Relaxed structures from a DFT study of Mg on Si's site at the 30° Shockley partial in Si (Fd-3m)

They can include metastable forms and reference structures, such as a clean host or a free molecule. Learned potentials proposed many of the starting structures, and made any amorphous part.

The defect in the perfect supercell (MgSi575, charge -1, net moment 1 μB), relaxed in r2SCAN:
576
Lattice="20.0042 -18.8602 0 20.0042 18.8602 0 0 0 15.3993" pbc="T T T"
Si 20.004 -16.502 0.001
Si 22.226 -15.717 0.001
Si 15.558 -13.356 0.001
Si 22.225 -13.36 0.001
Si 17.781 -12.571 0
Si 24.446 -12.575 0
Si 11.113 -10.215 0
Si 17.781 -10.214 0
Si 24.448 -10.217 0
Si 13.335 -9.429 0
Si 20.003 -9.43 -0.001
Si 13.335 -7.072 0
Si 20.002 -7.073 -0.001
Si 26.653 -7.069 0.013
Si 8.891 -6.286 0
Si 15.557 -6.287 0
Si 8.891 -3.929 0
Si 15.559 -3.93 0
Si 22.229 -3.93 -0.001
Si 4.444 -3.143 0.001
Si 11.113 -3.143 0
Si 17.782 -3.145 0
Si 4.445 -0.786 0.001
Si 11.114 -0.786 0
Si 17.783 -0.789 0.001
Si 31.107 -0.768 0.014
Si 37.787 -0.784 -0.001
Si 0 0 0.002
Si 6.668 -0.001 0.001
Si 13.336 0 0
Si 20.005 -0.001 0
Si 6.667 2.355 0
Si 13.336 2.357 0.001
Si 20.005 2.356 0.001
Si 26.673 2.357 -0.001
Si 33.34 2.36 0.001
Si 8.89 3.142 0.002
Si 15.561 3.138 0.002
Si 22.227 3.143 0
Si 28.894 3.148 -0.001
Si 35.563 3.148 0
Si 8.89 5.498 -0.001
Si 15.56 5.494 0.006
Si 22.227 5.501 0.002
Si 28.893 5.504 -0.001
Si 11.113 6.293 0.002
Si 17.781 6.286 0.004
Si 24.449 6.287 0.001
Si 31.117 6.288 -0.001
Si 17.781 8.644 0.007
Si 24.449 8.645 0.002
Si 13.358 9.398 0.046
Si 20.004 9.43 0.004
Si 26.671 9.432 0.001
Si 20.01 11.789 0.007
Si 26.673 11.789 0.001
Si 15.596 12.563 0.047
Si 22.231 12.573 0.003
Si 22.226 14.931 0.001
Si 17.774 15.715 0.002
Si 13.442 11.713 0.102
Si 18.891 -15.717 1.925
Si 18.891 -13.36 1.925
Si 25.562 -13.359 1.924
Si 14.446 -12.571 1.925
Si 21.113 -12.574 1.925
Si 14.446 -10.214 1.925
Si 21.113 -10.217 1.925
Si 27.785 -10.214 1.921
Si 10.001 -9.429 1.925
Si 16.669 -9.429 1.925
Si 23.334 -9.431 1.924
Si 10.002 -7.072 1.924
Si 16.668 -7.072 1.924
Si 23.322 -7.073 1.93
Si 30.016 -7.071 1.899
Si 12.224 -6.286 1.924
Si 18.89 -6.288 1.924
Si 25.539 -6.289 1.929
Si 32.251 -6.302 1.922
Si 5.557 -3.928 1.926
Si 12.225 -3.929 1.925
Si 18.894 -3.931 1.924
Si 25.565 -3.931 1.921
Si 32.23 -3.938 1.899
Si 27.794 -3.151 1.907
Si 7.779 -3.143 1.926
Si 14.447 -3.144 1.924
Si 21.116 -3.144 1.923
Si 34.45 -3.146 1.92
Si 1.114 -0.784 1.926
Si 7.779 -0.787 1.926
Si 14.448 -0.787 1.925
Si 21.117 -0.787 1.924
Si 27.787 -0.789 1.921
Si 34.45 -0.787 1.921
Si 3.335 0.001 1.926
Si 10.002 -0.002 1.926
Si 16.671 -0.003 1.925
Si 23.34 -0.001 1.923
Si 30.001 0.023 1.929
Si 36.672 -0.001 1.924
Si 3.335 2.358 1.926
Si 10.002 2.354 1.926
Si 16.671 2.353 1.928
Si 23.339 2.357 1.925
Si 30 2.374 1.931
Si 36.673 2.357 1.924
Si 5.557 3.144 1.925
Si 12.224 3.141 1.927
Si 18.893 3.142 1.927
Si 25.561 3.143 1.924
Si 32.228 3.148 1.925
Si 12.226 5.497 1.926
Si 18.893 5.5 1.929
Si 25.561 5.501 1.925
Si 32.228 5.504 1.925
Si 7.78 6.288 1.924
Si 14.46 6.254 1.948
Si 21.115 6.287 1.927
Si 27.782 6.29 1.924
Si 14.46 8.598 1.949
Si 21.116 8.644 1.929
Si 27.782 8.647 1.925
Si 10.004 9.432 1.919
Si 16.67 9.43 1.934
Si 23.338 9.431 1.927
Si 16.718 11.791 1.949
Si 23.341 11.788 1.928
Si 18.928 12.573 1.949
Si 25.562 12.575 1.926
Si 18.896 14.931 1.926
Si 21.116 15.718 1.927
Si 20.003 -16.503 3.85
Si 22.226 -15.716 3.85
Si 15.556 -13.36 3.85
Si 22.227 -13.359 3.85
Si 17.779 -12.574 3.85
Si 24.449 -12.573 3.849
Si 11.112 -10.214 3.85
Si 17.779 -10.217 3.85
Si 24.45 -10.215 3.848
Si 13.334 -9.429 3.85
Si 20.001 -9.431 3.85
Si 26.673 -9.429 3.846
Si 13.333 -7.072 3.849
Si 26.673 -7.071 3.842
Si 8.893 -6.286 3.85
Si 15.554 -6.287 3.848
Si 28.902 -6.291 3.83
Si 15.558 -3.93 3.849
Si 22.228 -3.93 3.848
Si 28.899 -3.932 3.839
Si 35.561 -3.93 3.847
Si 17.782 -3.146 3.848
Si 24.452 -3.144 3.845
Si 31.124 -3.149 3.83
Si 17.783 -0.79 3.849
Si 24.45 -0.787 3.848
Si 31.116 -0.787 3.842
Si 37.785 -0.786 3.849
Si 20.005 -0.001 3.849
Si 26.674 -0.003 3.845
Si 33.339 -0.001 3.846
Si 26.672 2.356 3.848
Si 33.338 2.357 3.849
Si 22.227 3.143 3.849
Si 35.561 3.143 3.849
Si 8.892 5.502 3.849
Si 11.115 6.288 3.85
Si 24.449 6.287 3.85
Si 31.116 6.29 3.85
Si 11.114 8.646 3.847
Si 26.671 9.435 3.849
Si 26.675 11.791 3.849
Si 19.995 -7.074 3.852
Si 22.215 -6.288 3.852
Si 8.891 -3.929 3.85
Si 4.447 -3.142 3.851
Si 11.114 -3.144 3.85
Si 4.447 -0.784 3.851
Si 11.114 -0.787 3.85
Si -0.001 0 3.85
Si 6.669 0.001 3.851
Si 13.337 -0.002 3.851
Si 6.669 2.358 3.85
Si 13.337 2.355 3.852
Si 20.005 2.356 3.851
Si 8.892 3.144 3.85
Si 15.565 3.126 3.861
Si 28.89 3.155 3.853
Si 15.568 5.478 3.867
Si 22.227 5.5 3.851
Si 28.891 5.509 3.852
Si 17.784 6.284 3.857
Si 17.783 8.643 3.856
Si 24.45 8.645 3.851
Si 13.338 9.429 3.852
Si 20.007 9.429 3.857
Si 13.332 11.791 3.858
Si 20.029 11.787 3.868
Si 15.56 12.572 3.852
Si 22.244 12.574 3.861
Si 22.23 14.932 3.852
Si 17.78 15.716 3.85
Si 18.891 -15.717 5.774
Si 18.891 -13.36 5.774
Si 25.561 -13.358 5.774
Si 14.445 -12.573 5.774
Si 21.114 -12.574 5.774
Si 14.445 -10.216 5.774
Si 21.114 -10.216 5.774
Si 27.783 -10.214 5.773
Si 10.001 -9.427 5.775
Si 16.667 -9.43 5.774
Si 23.337 -9.43 5.773
Si 10.002 -7.071 5.775
Si 16.661 -7.073 5.773
Si 23.336 -7.072 5.771
Si 30.003 -7.07 5.767
Si 12.224 -6.286 5.775
Si 18.881 -6.288 5.772
Si 25.561 -6.288 5.767
Si 32.227 -6.286 5.775
Si 5.559 -3.927 5.776
Si 12.225 -3.93 5.775
Si 18.892 -3.931 5.774
Si 25.563 -3.93 5.77
Si 32.225 -3.927 5.767
Si 7.781 -3.142 5.775
Si 14.447 -3.145 5.775
Si 21.115 -3.144 5.772
Si 27.788 -3.147 5.768
Si 34.45 -3.144 5.772
Si 1.111 -0.785 5.775
Si 7.781 -0.785 5.775
Si 14.449 -0.789 5.775
Si 21.115 -0.786 5.774
Si 27.784 -0.788 5.77
Si 34.449 -0.786 5.773
Si 3.334 0.001 5.775
Si 10.004 0.001 5.775
Si 16.674 -0.012 5.777
Si 23.337 0 5.772
Si 30.007 0 5.768
Si 36.672 -0.001 5.774
Si 16.677 2.341 5.78
Si 3.334 2.358 5.775
Si 10.003 2.358 5.775
Si 23.337 2.358 5.774
Si 30.004 2.359 5.771
Si 36.672 2.357 5.774
Si 5.557 3.144 5.775
Si 12.226 3.143 5.776
Si 18.895 3.14 5.777
Si 25.56 3.144 5.773
Si 32.227 3.144 5.773
Si 12.225 5.5 5.776
Si 18.896 5.498 5.779
Si 25.56 5.502 5.774
Si 32.226 5.502 5.774
Si 7.78 6.288 5.774
Si 14.449 6.284 5.78
Si 21.119 6.285 5.778
Si 27.779 6.299 5.773
Si 14.444 8.645 5.781
Si 21.119 8.642 5.779
Si 27.781 8.653 5.774
Si 10.003 9.431 5.772
Si 16.668 9.431 5.781
Si 23.341 9.43 5.778
Si 16.669 11.79 5.781
Si 23.355 11.788 5.78
Si 18.895 12.574 5.78
Si 25.572 12.576 5.778
Si 18.893 14.932 5.776
Si 21.116 15.717 5.776
Si 20.003 -16.503 7.7
Si 22.226 -15.717 7.699
Si 15.556 -13.359 7.699
Si 22.226 -13.359 7.699
Si 17.779 -12.574 7.699
Si 24.449 -12.573 7.699
Si 11.112 -10.214 7.699
Si 17.779 -10.217 7.698
Si 24.448 -10.215 7.698
Si 13.335 -9.429 7.699
Si 20 -9.431 7.697
Si 26.671 -9.429 7.698
Si 13.334 -7.072 7.7
Si 19.992 -7.074 7.693
Si 26.666 -7.071 7.696
Si 8.894 -6.286 7.702
Si 15.555 -6.287 7.7
Si 22.21 -6.287 7.688
Si 28.892 -6.289 7.696
Si 8.892 -3.929 7.7
Si 15.559 -3.93 7.7
Si 22.226 -3.93 7.696
Si 28.895 -3.929 7.698
Si 35.56 -3.926 7.701
Si 4.447 -3.142 7.7
Si 11.114 -3.144 7.7
Si 17.783 -3.148 7.701
Si 24.45 -3.143 7.695
Si 31.118 -3.141 7.696
Si 4.447 -0.785 7.7
Si 11.114 -0.787 7.7
Si 17.784 -0.792 7.703
Si 24.448 -0.786 7.695
Si 31.113 -0.781 7.696
Si 37.784 -0.785 7.7
Si -0.001 0 7.7
Si 6.669 0.001 7.7
Si 13.337 -0.002 7.7
Si 20.005 -0.002 7.7
Si 26.672 -0.001 7.695
Si 33.338 0.001 7.699
Si 6.669 2.358 7.7
Si 13.337 2.355 7.7
Si 20.006 2.355 7.702
Si 26.671 2.358 7.696
Si 33.338 2.358 7.698
Si 8.891 3.144 7.7
Si 15.563 3.132 7.699
Si 22.228 3.142 7.701
Si 35.561 3.143 7.699
Si 28.889 3.159 7.689
Si 8.89 5.502 7.7
Si 15.564 5.487 7.696
Si 22.228 5.499 7.703
Si 28.89 5.512 7.693
Si 11.114 6.287 7.701
Si 17.782 6.286 7.703
Si 24.45 6.287 7.701
Si 31.116 6.29 7.698
Si 11.109 8.645 7.701
Si 17.78 8.645 7.705
Si 24.451 8.644 7.702
Si 13.332 9.43 7.71
Si 20.005 9.43 7.703
Si 26.672 9.434 7.702
Si 13.33 11.792 7.694
Si 20.018 11.788 7.696
Si 26.677 11.79 7.704
Si 15.557 12.577 7.71
Si 22.238 12.574 7.699
Si 22.229 14.932 7.7
Si 17.781 15.717 7.701
Si 18.891 -15.717 9.624
Si 18.89 -13.36 9.623
Si 25.56 -13.359 9.624
Si 14.446 -12.57 9.623
Si 21.112 -12.575 9.623
Si 14.447 -10.214 9.624
Si 21.112 -10.217 9.622
Si 27.779 -10.215 9.626
Si 10.002 -9.429 9.625
Si 16.669 -9.429 9.624
Si 23.333 -9.431 9.622
Si 10.004 -7.072 9.626
Si 16.668 -7.072 9.624
Si 23.312 -7.073 9.61
Si 29.987 -7.073 9.632
Si 12.225 -6.286 9.626
Si 18.891 -6.289 9.623
Si 25.524 -6.288 9.604
Si 32.208 -6.272 9.609
Si 5.557 -3.928 9.626
Si 12.225 -3.929 9.625
Si 18.894 -3.932 9.625
Si 25.56 -3.929 9.619
Si 32.222 -3.911 9.633
Si 7.779 -3.143 9.625
Si 14.448 -3.144 9.625
Si 21.116 -3.145 9.623
Si 27.787 -3.146 9.628
Si 34.45 -3.141 9.626
Si 1.113 -0.784 9.624
Si 7.779 -0.787 9.625
Si 14.448 -0.787 9.626
Si 21.117 -0.787 9.624
Si 27.783 -0.785 9.619
Si 34.449 -0.782 9.626
Si 3.335 0.001 9.624
Si 10.002 -0.002 9.624
Si 16.672 -0.003 9.626
Si 23.34 -0.001 9.623
Si 29.994 0.035 9.604
Si 36.672 0.001 9.625
Si 3.334 2.358 9.624
Si 10.001 2.354 9.624
Si 16.672 2.353 9.627
Si 23.339 2.356 9.625
Si 29.997 2.383 9.61
Si 36.672 2.358 9.624
Si 5.556 3.144 9.624
Si 12.224 3.14 9.625
Si 18.894 3.142 9.626
Si 25.562 3.143 9.624
Si 32.227 3.149 9.622
Si 12.223 5.497 9.626
Si 18.893 5.499 9.628
Si 25.561 5.501 9.625
Si 32.228 5.505 9.623
Si 7.778 6.287 9.625
Si 14.453 6.263 9.62
Si 21.116 6.286 9.627
Si 27.783 6.29 9.624
Si 14.452 8.615 9.621
Si 21.116 8.644 9.628
Si 27.783 8.646 9.626
Si 9.999 9.43 9.626
Si 16.668 9.431 9.633
Si 23.339 9.43 9.626
Si 16.698 11.793 9.621
Si 23.341 11.788 9.627
Si 18.916 12.576 9.621
Si 25.563 12.575 9.626
Si 18.895 14.934 9.626
Si 21.117 15.718 9.625
Si 13.459 11.699 11.351
Si 20.004 -16.501 11.549
Si 22.225 -15.717 11.549
Si 15.558 -13.355 11.548
Si 22.224 -13.36 11.548
Si 17.781 -12.571 11.549
Si 24.445 -12.576 11.548
Si 11.113 -10.215 11.55
Si 17.781 -10.214 11.549
Si 24.447 -10.217 11.546
Si 13.335 -9.429 11.55
Si 20.004 -9.43 11.549
Si 13.336 -7.072 11.55
Si 20.001 -7.073 11.549
Si 26.629 -7.068 11.518
Si 15.558 -6.287 11.549
Si 22.223 -6.287 11.547
Si 28.836 -6.299 11.541
Si 15.559 -3.93 11.55
Si 22.228 -3.93 11.547
Si 28.903 -3.935 11.549
Si 11.114 -3.143 11.55
Si 17.783 -3.146 11.549
Si 24.451 -3.145 11.547
Si 31.11 -3.084 11.542
Si 4.444 -0.787 11.55
Si 24.452 -0.787 11.548
Si 31.099 -0.746 11.518
Si 0.001 0.001 11.549
Si 6.667 -0.002 11.549
Si 20.006 -0.001 11.549
Si 26.674 -0.001 11.547
Si 6.666 2.355 11.549
Si 26.673 2.357 11.548
Si 33.34 2.361 11.547
Si 8.889 3.14 11.549
Si 22.228 3.143 11.55
Si 28.894 3.148 11.548
Si 35.563 3.149 11.549
Si 28.893 5.504 11.549
Si 31.117 6.288 11.549
Si 26.667 -9.43 11.55
Si 8.891 -6.286 11.55
Si 8.891 -3.929 11.55
Si 35.557 -3.913 11.559
Si 4.444 -3.143 11.55
Si 11.114 -0.786 11.55
Si 17.783 -0.789 11.55
Si 37.788 -0.781 11.551
Si 13.336 0 11.55
Si 33.338 0.006 11.551
Si 13.336 2.357 11.551
Si 20.005 2.356 11.551
Si 15.56 3.138 11.552
Si 8.886 5.496 11.551
Si 15.56 5.494 11.555
Si 22.227 5.5 11.551
Si 11.11 6.286 11.55
Si 17.781 6.285 11.553
Si 24.45 6.287 11.55
Si 11.095 8.642 11.559
Si 17.782 8.643 11.556
Si 24.45 8.644 11.551
Si 13.337 9.387 11.551
Si 20.005 9.43 11.553
Si 26.672 9.432 11.55
Si 20.009 11.788 11.555
Si 26.674 11.789 11.551
Si 15.598 12.586 11.552
Si 22.231 12.573 11.552
Si 22.226 14.931 11.551
Si 17.779 15.719 11.551
Si 29.866 -7.145 13.438
Si 32.249 -3.773 13.441
Si 18.903 -15.701 13.475
Si 25.542 -13.383 13.474
Si 18.899 -13.348 13.474
Si 14.446 -12.572 13.474
Si 21.12 -12.567 13.474
Si 27.758 -10.263 13.473
Si 14.447 -10.215 13.474
Si 21.119 -10.211 13.474
Si 29.952 -9.46 13.477
Si 10.001 -9.429 13.475
Si 16.669 -9.43 13.474
Si 23.34 -9.427 13.473
Si 10.002 -7.072 13.475
Si 16.668 -7.073 13.474
Si 23.337 -7.07 13.473
Si 12.224 -6.286 13.475
Si 18.89 -6.288 13.474
Si 25.559 -6.289 13.471
Mg 32.218 -6.279 13.486
Si 5.557 -3.928 13.475
Si 12.225 -3.929 13.475
Si 18.894 -3.931 13.474
Si 25.565 -3.931 13.471
Si 7.779 -3.143 13.475
Si 14.448 -3.144 13.474
Si 21.117 -3.145 13.473
Si 27.789 -3.146 13.47
Si 34.461 -3.083 13.477
Si 1.107 -0.79 13.475
Si 7.78 -0.786 13.475
Si 14.448 -0.787 13.475
Si 21.117 -0.787 13.474
Si 27.787 -0.788 13.471
Si 34.487 -0.746 13.474
Si 3.328 -0.007 13.475
Si 10.002 0 13.475
Si 16.672 -0.004 13.475
Si 23.34 -0.001 13.473
Si 30.008 0.004 13.471
Si 36.696 0.036 13.475
Si 3.325 2.347 13.475
Si 10.002 2.357 13.475
Si 16.672 2.352 13.477
Si 23.339 2.357 13.474
Si 30.004 2.36 13.473
Si 36.689 2.383 13.474
Si 5.545 3.127 13.475
Si 12.224 3.145 13.476
Si 18.893 3.142 13.476
Si 25.562 3.143 13.473
Si 32.228 3.144 13.474
Si 12.223 5.503 13.477
Si 18.892 5.5 13.478
Si 25.561 5.501 13.475
Si 32.228 5.501 13.474
Si 7.753 6.254 13.475
Si 14.449 6.284 13.479
Si 21.115 6.287 13.476
Si 27.782 6.29 13.474
Si 14.449 8.639 13.495
Si 21.115 8.644 13.478
Si 27.782 8.647 13.475
Si 16.67 9.429 13.48
Si 23.338 9.43 13.476
Si 16.674 11.786 13.495
Si 23.342 11.788 13.477
Si 18.894 12.571 13.48
Si 25.563 12.575 13.476
Si 18.888 14.93 13.477
Si 21.111 15.713 13.476
Si 26.669 -9.431 15.396
Si 22.223 -6.287 15.398
Si 28.872 -6.305 15.377
Si 28.913 -3.942 15.383
Si 35.556 -3.933 15.393
Si 24.452 -3.145 15.396
Si 31.127 -3.113 15.378
Si 24.452 -0.787 15.398
Si 26.675 -0.001 15.396
Si 33.34 0.004 15.396
Si 11.115 8.651 15.393
